Relaxed crystal structures

LuMn2B2 (I4/mmm), no spin, relaxed in r2SCAN:
{"group": "I4/mmm", "cell": {"a": 3.4, "c": 9.441}, "sites": [["Lu", "2a", 0, 0, 0], ["Mn", "4d", 0, 0.5, 0.25], ["B", "4e", 0, 0, 0.3909]]}

Mn2BeB2 (Cmcm), relaxed in r2SCAN:
{"group": "Cmcm", "cell": {"a": 2.902, "b": 18.746, "c": 3.147}, "sites": [["Mn", "4c", 0, 0.4324, 0.25], ["Mn", "4c", 0, 0.7056, 0.25], ["B", "4c", 0, 0.0235, 0.25], ["B", "4c", 0, 0.1147, 0.25], ["Be", "4c", 0, 0.8313, 0.25]]}
